Relaxed point defects in MoN2 (P-6m2)

Each is one defect in a periodic cell, named by the atoms that it adds and removes. Nearby atoms may have rearranged, and its site needn't be the most stable one. Unless it was free, the lattice is the bulk crystal's, which may come from another functional.

N in place of one Mo atom (Mo23N49, charge +1), loosely relaxed in r2SCAN:
72
Lattice="5.8118 0 -7.7523 -2.9059 5.0331 -7.7523 2.9059 5.0331 7.7523" pbc="T T T"
Mo 2.899 5.031 -11.653
Mo 4.351 2.534 -11.624
N 1.443 4.193 -10.387
N 4.34 4.209 -10.375
N 2.907 6.711 -10.385
N 1.451 4.184 -8.996
N 4.345 4.228 -8.984
N 2.901 6.718 -8.989
Mo 1.472 2.511 -7.751
Mo 2.895 5.038 -7.754
Mo 4.414 2.514 -7.738
Mo -0.016 4.995 -7.727
Mo 5.807 5.058 -7.746
Mo 4.375 7.551 -7.718
N 2.91 1.639 -6.499
N 5.788 1.843 -6.467
N -1.286 4.166 -6.471
N 1.459 4.195 -6.512
N 4.351 4.223 -6.514
N -0.016 6.668 -6.515
N 2.897 6.706 -6.512
N 5.803 6.727 -6.48
N 4.173 9.176 -6.456
N 2.903 1.671 -5.108
N 5.802 1.736 -5.133
N -1.424 4.192 -5.145
N 1.45 4.192 -5.116
N 4.354 4.197 -5.118
N -0.012 6.696 -5.124
N 2.905 6.705 -5.117
N 5.803 6.709 -5.094
N 4.296 9.207 -5.124
Mo 1.452 2.527 -3.879
Mo 4.356 2.519 -3.862
Mo 0 5.034 -3.867
Mo 2.906 5.034 -3.869
Mo 5.82 5.029 -3.864
Mo 1.441 7.536 -3.888
Mo 4.357 7.545 -3.855
N 7.317 4.177 -2.665
N 1.385 9.205 -2.662
N 2.882 1.674 -2.616
N -0.012 1.751 -2.621
N 1.452 4.199 -2.619
N 4.36 4.19 -2.626
N -0.008 6.701 -2.634
N 2.891 6.717 -2.623
N 5.829 6.699 -2.611
N 0.01 1.889 -1.291
N 7.449 4.189 -1.281
N 1.259 9.212 -1.279
N 2.855 1.675 -1.224
N 1.447 4.225 -1.226
N 4.359 4.183 -1.234
N -0.005 6.694 -1.244
N 2.897 6.721 -1.23
N 5.852 6.69 -1.217
N -0.004 9.384 -0.651
Mo 1.401 2.511 0.001
Mo 4.343 2.509 -0.002
Mo 2.91 5.043 -0.002
Mo 5.835 4.996 0.032
Mo 1.428 7.548 0.032
N 1.448 4.225 1.23
N 4.338 4.196 1.236
N 2.908 6.712 1.236
N 1.455 4.204 2.616
N 4.346 4.188 2.627
N 2.895 6.721 2.628
Mo 1.454 2.516 3.866
Mo 2.903 5.047 3.853
Mo 5.789 5.036 3.895

N in place of one Mo atom (Mo23N49, charge +3, atomic moments summing to 1.6 μB), loosely relaxed in r2SCAN:
72
Lattice="5.8118 0 -7.7523 -2.9059 5.0331 -7.7523 2.9059 5.0331 7.7523" pbc="T T T"
Mo 2.897 5.027 -11.649
N 1.441 4.2 -10.382
N 4.334 4.203 -10.38
N 2.911 6.697 -10.385
N 1.441 4.193 -8.993
N 4.336 4.221 -8.988
N 2.909 6.718 -8.994
Mo 1.456 2.517 -7.752
Mo 2.893 5.042 -7.751
Mo 1.455 7.546 -7.756
Mo 4.369 2.529 -7.743
Mo -0.025 5.012 -7.728
Mo 5.808 5.042 -7.745
Mo 4.38 7.544 -7.724
N 2.893 1.648 -6.5
N 5.8 1.851 -6.458
N -1.282 4.155 -6.458
N 1.451 4.202 -6.509
N 4.345 4.216 -6.504
N 0.005 6.681 -6.51
N 2.908 6.703 -6.507
N 5.804 6.716 -6.484
N 4.174 9.17 -6.442
N 5.802 1.729 -5.152
N 2.896 1.676 -5.115
N -1.409 4.174 -5.148
N 1.446 4.198 -5.116
N 4.355 4.195 -5.111
N 0.001 6.696 -5.126
N 2.912 6.701 -5.118
N 5.801 6.701 -5.102
N 4.284 9.201 -5.129
Mo 2.88 0.017 -3.856
Mo 1.456 2.523 -3.88
Mo 4.349 2.512 -3.861
Mo 0 5.036 -3.867
Mo 2.906 5.03 -3.867
Mo 5.824 5.023 -3.862
Mo -1.44 7.533 -3.885
Mo 1.45 7.536 -3.888
Mo 4.355 7.541 -3.856
Mo 7.244 7.551 -3.873
N 7.323 4.168 -2.665
N 1.385 9.205 -2.663
N -0.013 1.749 -2.599
N 2.886 1.681 -2.61
N 1.449 4.194 -2.623
N 4.365 4.19 -2.624
N -0.002 6.698 -2.629
N 2.891 6.715 -2.623
N 5.813 6.696 -2.609
N -0.008 1.907 -1.3
N 7.455 4.192 -1.282
N 1.256 9.216 -1.281
N 2.866 1.688 -1.228
N 1.449 4.214 -1.234
N 4.369 4.19 -1.235
N -0.006 6.689 -1.245
N 2.891 6.724 -1.233
N 5.834 6.703 -1.227
N -0.004 9.401 -0.653
Mo 1.444 2.524 0.006
Mo 2.907 5.048 -0.004
Mo 5.838 5.018 0.023
Mo 1.425 7.544 0.029
N 1.455 4.213 1.237
N 4.344 4.203 1.233
N 2.899 6.709 1.242
N 1.465 4.194 2.622
N 4.343 4.195 2.622
N 2.892 6.721 2.63
Mo 2.904 5.042 3.854

N in place of one Mo atom (Mo23N49, charge -1), loosely relaxed in r2SCAN:
72
Lattice="5.8118 0 -7.7523 -2.9059 5.0331 -7.7523 2.9059 5.0331 7.7523" pbc="T T T"
Mo 0.012 5.039 -11.627
Mo 2.934 5.012 -11.622
N 1.476 4.188 -10.391
N 4.379 4.188 -10.392
N 2.907 6.692 -10.388
N 1.476 4.188 -9.001
N 4.368 4.206 -8.997
N 2.914 6.699 -8.998
Mo 4.371 2.501 -7.803
Mo 0.006 4.999 -7.762
Mo 2.919 5.035 -7.758
Mo 1.459 7.542 -7.757
Mo 4.382 7.576 -7.788
N 5.212 0.345 -7.129
N 5.707 1.514 -6.488
N 2.898 1.683 -6.526
N -1.333 4.137 -6.513
N 1.478 4.185 -6.521
N 4.373 4.187 -6.533
N -0.005 6.69 -6.526
N 2.924 6.725 -6.524
N 5.82 6.729 -6.532
N 4.456 9.384 -6.491
N -1.385 4.163 -5.158
N 5.773 1.623 -5.103
N 2.908 1.675 -5.134
N 1.473 4.186 -5.129
N 4.368 4.182 -5.139
N 0.004 6.699 -5.132
N 2.921 6.714 -5.129
N 5.823 6.71 -5.14
N 4.383 9.278 -5.104
Mo -1.429 2.513 -3.894
Mo 1.465 2.517 -3.888
Mo 4.356 2.51 -3.877
Mo 0.025 5.029 -3.884
Mo 2.924 5.03 -3.887
Mo 5.822 5.016 -3.9
Mo 1.474 7.543 -3.885
Mo 4.377 7.553 -3.897
N 0.001 6.716 -2.652
N 5.822 6.698 -2.666
N 0.014 1.731 -2.626
N 2.91 1.678 -2.638
N 1.472 4.192 -2.635
N 4.364 4.192 -2.642
N 7.231 4.158 -2.637
N 2.931 6.707 -2.647
N 1.51 9.191 -2.601
N 0.024 1.858 -1.295
N 7.12 4.091 -1.302
N -0.007 6.73 -1.258
N 2.928 6.703 -1.252
N 5.833 6.692 -1.274
N 1.553 9.175 -1.253
N 2.89 1.676 -1.248
N 1.469 4.194 -1.239
N 4.346 4.184 -1.246
Mo 5.82 5.02 -0.05
Mo 1.444 2.482 -0.03
Mo 0.018 5.041 -0.01
Mo 2.916 5.027 -0.002
Mo 4.385 7.539 -0.014
Mo 1.482 7.563 -0.011
N 1.451 4.172 1.23
N 4.365 4.189 1.237
N 2.928 6.696 1.237
N 1.469 4.181 2.626
N 4.371 4.188 2.639
N 2.925 6.694 2.632
Mo 1.448 2.501 3.849
Mo 2.923 5.023 3.904

N in place of one Mo atom (Mo23N49, charge -3), loosely relaxed in r2SCAN:
72
Lattice="5.8118 0 -7.7523 -2.9059 5.0331 -7.7523 2.9059 5.0331 7.7523" pbc="T T T"
Mo 2.919 5.006 -11.653
N 1.467 4.17 -10.407
N 4.361 4.199 -10.4
N 2.898 6.685 -10.392
N 1.469 4.174 -9.011
N 4.357 4.223 -9.006
N 2.881 6.693 -9.005
Mo 4.404 2.521 -7.794
Mo 0.001 4.999 -7.771
Mo 2.906 5.029 -7.767
Mo 1.436 7.526 -7.761
Mo 4.34 7.546 -7.751
N 5.495 0.637 -7.168
N 2.934 1.663 -6.531
N 5.777 1.685 -6.485
N -1.344 4.136 -6.513
N 1.474 4.178 -6.528
N 4.363 4.199 -6.535
N -0.023 6.694 -6.524
N 2.884 6.685 -6.52
N 5.818 6.72 -6.521
N 4.216 9.081 -6.472
N -1.395 4.16 -5.166
N 2.925 1.659 -5.138
N 5.831 1.669 -5.067
N 1.471 4.189 -5.137
N 4.367 4.18 -5.137
N -0.001 6.703 -5.129
N 2.903 6.694 -5.126
N 5.821 6.693 -5.126
N 4.299 9.156 -5.144
Mo -1.429 2.519 -3.899
Mo 1.476 2.518 -3.907
Mo 4.366 2.505 -3.879
Mo 0.016 5.028 -3.887
Mo 2.92 5.025 -3.888
Mo 5.827 5.006 -3.889
Mo -1.446 7.544 -3.874
Mo 1.469 7.539 -3.881
Mo 4.367 7.525 -3.883
Mo 2.907 10.044 -3.886
N 5.832 6.687 -2.656
N 0.022 1.749 -2.648
N 2.909 1.669 -2.649
N 1.472 4.201 -2.643
N 4.361 4.176 -2.641
N 7.242 4.167 -2.603
N 0.006 6.716 -2.635
N 2.923 6.695 -2.638
N 1.491 9.194 -2.599
N 0.042 1.972 -1.355
N 2.885 1.655 -1.258
N 7.156 4.12 -1.251
N 1.479 4.231 -1.252
N 5.85 6.665 -1.261
N 4.356 4.172 -1.243
N 0.014 6.735 -1.236
N 2.934 6.701 -1.246
N 1.546 9.171 -1.248
Mo 1.447 2.54 -0.051
Mo 2.922 5.034 -0.001
Mo 5.838 4.985 -0.017
Mo 0.016 5.056 -0.009
Mo 4.397 7.53 -0.014
Mo 1.491 7.566 -0.003
N 1.459 4.202 1.236
N 4.345 4.17 1.238
N 2.939 6.7 1.236
N 1.462 4.185 2.633
N 4.357 4.176 2.634
N 2.932 6.694 2.629
Mo 2.921 5.019 3.893

N in place of one Mo atom (Mo23N49, charge -5), loosely relaxed in r2SCAN:
72
Lattice="5.8118 0 -7.7523 -2.9059 5.0331 -7.7523 2.9059 5.0331 7.7523" pbc="T T T"
Mo 2.919 5.042 -11.651
N 1.491 4.199 -10.396
N 4.368 4.206 -10.393
N 2.897 6.725 -10.394
N 1.523 4.197 -9.004
N 4.37 4.2 -8.998
N 2.885 6.719 -9.001
N 5.511 9.213 -8.281
Mo 1.46 2.512 -7.752
Mo 0.047 5.027 -7.767
Mo 2.934 5.041 -7.754
Mo 5.806 5.046 -7.751
Mo 4.366 2.519 -7.748
Mo 4.287 7.573 -7.724
N 2.908 1.682 -6.507
N 5.796 1.728 -6.518
N -1.324 4.158 -6.506
N 1.488 4.19 -6.507
N 4.367 4.209 -6.505
N -0.02 6.713 -6.51
N 2.867 6.693 -6.498
N 5.813 6.769 -6.517
N 4.059 9.137 -6.427
N 5.805 1.712 -5.169
N -1.426 4.191 -5.161
N 2.905 1.68 -5.113
N 1.467 4.193 -5.12
N 4.36 4.212 -5.113
N -0.009 6.721 -5.118
N 2.884 6.711 -5.114
N 5.81 6.729 -5.122
N 4.291 9.206 -5.14
Mo 2.908 0.002 -3.874
Mo -1.442 2.534 -3.87
Mo 1.453 2.526 -3.871
Mo 4.366 2.527 -3.881
Mo 7.257 2.531 -3.881
Mo 0.007 5.033 -3.88
Mo 2.898 5.042 -3.872
Mo 5.818 5.045 -3.873
Mo 1.46 7.558 -3.868
Mo 4.355 7.555 -3.871
N -0.002 1.732 -2.586
N 2.906 1.682 -2.631
N 1.447 4.202 -2.629
N 4.348 4.197 -2.635
N 7.259 4.201 -2.647
N -0.006 6.707 -2.628
N 2.909 6.714 -2.621
N 5.816 6.721 -2.627
N 1.519 9.222 -2.611
N 1.792 9.168 -1.326
N -0.004 1.743 -1.239
N 2.894 1.679 -1.24
N 1.436 4.198 -1.238
N 4.322 4.196 -1.242
N 7.291 4.209 -1.194
N -0.018 6.691 -1.243
N 2.911 6.705 -1.233
N 5.815 6.707 -1.235
Mo 1.429 2.512 -0.001
Mo 4.333 2.516 0.007
Mo 2.871 5.043 0.006
Mo 5.739 5.037 0.036
Mo 1.463 7.633 -0.017
N 1.434 4.206 1.247
N 2.896 6.724 1.237
N 4.279 4.201 1.262
N 1.443 4.211 2.638
N 2.909 6.724 2.635
N 4.325 4.202 2.654
Mo 2.905 5.051 3.898

N in place of one Mo atom (Mo23N49, charge +2, atomic moments summing to 0.8 μB), loosely relaxed in r2SCAN:
72
Lattice="5.8118 0 -7.7523 -2.9059 5.0331 -7.7523 2.9059 5.0331 7.7523" pbc="T T T"
Mo 4.348 2.527 -11.625
Mo 2.898 5.031 -11.64
N 1.441 4.197 -10.382
N 4.34 4.207 -10.373
N 2.909 6.702 -10.382
N 1.445 4.19 -8.992
N 4.345 4.221 -8.983
N 2.905 6.716 -8.991
Mo 1.466 2.519 -7.751
Mo 2.895 5.038 -7.752
Mo 4.407 2.502 -7.745
Mo -0.024 5.009 -7.726
Mo 5.809 5.052 -7.746
Mo 4.377 7.546 -7.723
N 2.895 1.643 -6.5
N 5.784 1.832 -6.464
N -1.289 4.164 -6.461
N 1.455 4.203 -6.511
N 4.35 4.215 -6.514
N -0.005 6.674 -6.514
N 2.905 6.703 -6.508
N 5.804 6.721 -6.482
N 4.18 9.166 -6.44
N 2.898 1.675 -5.114
N 5.804 1.719 -5.142
N -1.419 4.19 -5.145
N 1.447 4.196 -5.116
N 4.356 4.193 -5.12
N -0.006 6.701 -5.127
N 2.91 6.703 -5.117
N 5.802 6.703 -5.097
N 4.291 9.204 -5.126
Mo 2.884 0.014 -3.856
Mo 1.449 2.529 -3.88
Mo 4.352 2.514 -3.863
Mo -0.001 5.042 -3.867
Mo 2.905 5.03 -3.868
Mo 5.822 5.024 -3.866
Mo -1.446 7.54 -3.886
Mo 1.449 7.54 -3.888
Mo 4.355 7.543 -3.855
N 7.322 4.175 -2.664
N 1.384 9.209 -2.662
N -0.014 1.749 -2.616
N 2.886 1.682 -2.612
N 1.45 4.197 -2.62
N 4.362 4.187 -2.626
N -0.004 6.702 -2.63
N 2.893 6.715 -2.621
N 5.819 6.696 -2.614
N 0.008 1.883 -1.293
N 7.455 4.194 -1.28
N 1.255 9.217 -1.278
N 2.865 1.683 -1.231
N 1.445 4.222 -1.227
N 4.363 4.188 -1.233
N -0.004 6.692 -1.245
N 2.894 6.724 -1.23
N 5.832 6.69 -1.227
N -0.005 9.397 -0.649
Mo 1.413 2.508 -0.003
Mo 4.353 2.513 -0.002
Mo 2.908 5.043 -0.003
Mo 5.837 5.019 0.021
Mo 1.426 7.548 0.031
N 1.449 4.22 1.232
N 4.343 4.203 1.235
N 2.902 6.711 1.237
N 1.457 4.201 2.616
N 4.348 4.194 2.626
N 2.893 6.725 2.626
Mo 2.903 5.049 3.852

N in place of one Mo atom (Mo23N49, charge +4, atomic moments summing to 0.8 μB), loosely relaxed in r2SCAN:
72
Lattice="5.8118 0 -7.7523 -2.9059 5.0331 -7.7523 2.9059 5.0331 7.7523" pbc="T T T"
Mo 2.892 5.028 -11.652
N 1.443 4.197 -10.384
N 4.328 4.206 -10.382
N 2.915 6.688 -10.381
N 1.443 4.19 -8.997
N 4.332 4.221 -8.993
N 2.912 6.725 -8.997
Mo 1.455 7.545 -7.755
Mo 4.365 2.528 -7.74
Mo -0.026 5.016 -7.731
Mo 2.896 5.045 -7.75
Mo 5.801 5.033 -7.747
Mo 4.379 7.538 -7.719
N 2.884 1.655 -6.499
N 5.805 1.861 -6.454
N -1.27 4.143 -6.452
N 1.45 4.203 -6.504
N 4.341 4.217 -6.498
N 0.019 6.674 -6.504
N 2.908 6.701 -6.5
N 5.804 6.706 -6.48
N 4.155 9.163 -6.447
N 5.805 1.727 -5.16
N -1.391 4.165 -5.153
N 2.891 1.682 -5.122
N 1.448 4.199 -5.113
N 4.353 4.196 -5.107
N 0.007 6.694 -5.127
N 2.907 6.698 -5.116
N 5.8 6.693 -5.101
N 4.261 9.188 -5.147
Mo 2.888 0.022 -3.863
Mo 1.457 2.521 -3.879
Mo 4.347 2.504 -3.859
Mo 0 5.033 -3.864
Mo 2.909 5.032 -3.863
Mo 5.825 5.02 -3.862
Mo -1.432 7.529 -3.883
Mo 1.448 7.544 -3.885
Mo 4.351 7.533 -3.86
Mo 7.246 7.549 -3.874
N 7.324 4.166 -2.666
N 1.39 9.21 -2.663
N 2.889 1.683 -2.605
N -0.014 1.763 -2.591
N 1.449 4.191 -2.622
N 4.369 4.188 -2.625
N -0.002 6.699 -2.622
N 2.887 6.716 -2.623
N 5.81 6.695 -2.609
N -0.002 1.92 -1.305
N 7.467 4.196 -1.285
N 1.246 9.229 -1.281
N 2.875 1.688 -1.234
N 1.447 4.214 -1.235
N 4.376 4.192 -1.238
N -0.008 6.691 -1.245
N 2.885 6.727 -1.234
N 5.832 6.714 -1.235
N -0.005 9.419 -0.656
Mo 1.444 2.52 0.013
Mo 2.909 5.048 -0.005
Mo 5.841 5.024 0.02
Mo 1.423 7.544 0.031
Mo 4.352 7.55 0.001
N 1.454 4.216 1.239
N 4.347 4.204 1.232
N 2.892 6.705 1.248
N 1.468 4.193 2.622
N 4.345 4.196 2.621
N 2.889 6.723 2.631
Mo 2.906 5.039 3.851

N in place of one Mo atom (Mo23N49, charge -2, atomic moments summing to 0.8 μB), loosely relaxed in r2SCAN:
72
Lattice="5.8118 0 -7.7523 -2.9059 5.0331 -7.7523 2.9059 5.0331 7.7523" pbc="T T T"
Mo 0.012 5.037 -11.629
Mo 2.932 5.011 -11.622
N 1.473 4.184 -10.392
N 4.378 4.188 -10.392
N 2.907 6.692 -10.39
N 1.47 4.188 -9.001
N 4.367 4.204 -8.996
N 2.91 6.699 -9
Mo 4.378 2.499 -7.803
Mo 0.003 5.009 -7.764
Mo 2.917 5.033 -7.758
Mo 1.457 7.541 -7.759
Mo 4.376 7.572 -7.783
N 5.254 0.321 -7.118
N 5.725 1.503 -6.49
N 2.903 1.681 -6.528
N -1.352 4.147 -6.512
N 1.473 4.187 -6.521
N 4.369 4.186 -6.531
N -0.003 6.699 -6.523
N 2.921 6.722 -6.523
N 5.821 6.724 -6.53
N 4.468 9.373 -6.494
N -1.391 4.165 -5.157
N 5.78 1.625 -5.103
N 2.91 1.674 -5.134
N 1.472 4.188 -5.129
N 4.365 4.182 -5.137
N 0.006 6.704 -5.13
N 2.918 6.713 -5.128
N 5.824 6.707 -5.137
N 4.384 9.269 -5.106
Mo -1.427 2.515 -3.895
Mo 1.465 2.515 -3.888
Mo 4.357 2.506 -3.879
Mo 0.025 5.028 -3.885
Mo 2.923 5.031 -3.888
Mo 5.82 5.015 -3.899
Mo -1.457 7.536 -3.9
Mo 1.472 7.546 -3.884
Mo 4.377 7.55 -3.897
N 0.002 6.716 -2.651
N 5.821 6.7 -2.667
N 0.013 1.718 -2.627
N 2.909 1.677 -2.639
N 1.471 4.195 -2.637
N 4.362 4.19 -2.643
N 7.237 4.166 -2.635
N 2.928 6.708 -2.646
N 1.496 9.2 -2.603
N 0.014 1.849 -1.293
N 7.12 4.105 -1.298
N 0.003 6.729 -1.255
N 2.925 6.706 -1.251
N 5.834 6.694 -1.276
N 1.545 9.182 -1.251
N 2.893 1.669 -1.247
N 1.472 4.195 -1.243
N 4.349 4.184 -1.247
Mo 5.827 5.018 -0.054
Mo 1.442 2.495 -0.027
Mo 0.016 5.04 -0.009
Mo 2.919 5.028 -0.002
Mo 4.384 7.539 -0.013
Mo 1.474 7.563 -0.012
N 1.455 4.179 1.232
N 4.369 4.19 1.236
N 2.926 6.702 1.235
N 1.462 4.184 2.628
N 4.373 4.188 2.636
N 2.925 6.698 2.63
Mo 2.922 5.024 3.892

N in place of one Mo atom (Mo23N49, charge -4, atomic moments summing to 0.8 μB), loosely relaxed in r2SCAN:
72
Lattice="5.8118 0 -7.7523 -2.9059 5.0331 -7.7523 2.9059 5.0331 7.7523" pbc="T T T"
Mo 0.004 5.034 -11.617
Mo 2.924 5.041 -11.649
N 1.484 4.197 -10.395
N 4.366 4.206 -10.392
N 2.9 6.721 -10.392
N 1.502 4.191 -8.998
N 4.367 4.206 -8.995
N 2.891 6.715 -8.994
N 5.44 9.356 -8.335
Mo 0.034 5.015 -7.761
Mo 2.923 5.036 -7.755
Mo 5.808 5.062 -7.751
Mo 1.474 2.509 -7.748
Mo 4.376 2.521 -7.746
Mo 4.311 7.587 -7.727
N 2.92 1.68 -6.504
N 5.8 1.744 -6.516
N -1.341 4.143 -6.513
N 1.482 4.188 -6.507
N 4.365 4.209 -6.511
N -0.028 6.707 -6.515
N 2.876 6.693 -6.506
N 5.818 6.766 -6.514
N 4.079 9.129 -6.417
N 5.807 1.712 -5.166
N -1.416 4.183 -5.16
N 2.909 1.679 -5.11
N 1.463 4.193 -5.116
N 4.357 4.209 -5.117
N -0.013 6.717 -5.12
N 2.89 6.709 -5.117
N 5.811 6.731 -5.117
N 4.295 9.2 -5.127
Mo -1.438 2.532 -3.869
Mo 1.458 2.527 -3.867
Mo 4.368 2.523 -3.877
Mo 7.256 2.527 -3.885
Mo 0.005 5.035 -3.878
Mo 2.903 5.039 -3.874
Mo 5.811 5.051 -3.883
Mo 4.357 7.549 -3.869
Mo 1.46 7.551 -3.873
N 7.241 4.209 -2.678
N 0.005 1.736 -2.588
N 2.906 1.681 -2.628
N 1.45 4.206 -2.628
N 4.351 4.195 -2.637
N -0.007 6.718 -2.63
N 2.913 6.71 -2.625
N 5.819 6.718 -2.624
N 1.527 9.203 -2.605
N 1.699 9.155 -1.288
N 2.889 1.676 -1.236
N 0.001 1.766 -1.242
N 1.439 4.205 -1.234
N 4.33 4.188 -1.241
N 7.237 4.201 -1.249
N -0.009 6.724 -1.236
N 2.924 6.699 -1.234
N 5.823 6.703 -1.231
Mo 1.425 2.515 0
Mo 4.336 2.512 0.006
Mo 2.888 5.038 0.005
Mo 5.751 5.027 0.039
Mo 1.49 7.588 0.005
N 1.437 4.209 1.242
N 2.918 6.712 1.248
N 4.292 4.189 1.264
N 1.448 4.214 2.633
N 2.917 6.714 2.647
N 4.33 4.196 2.656
Mo 2.912 5.048 3.899
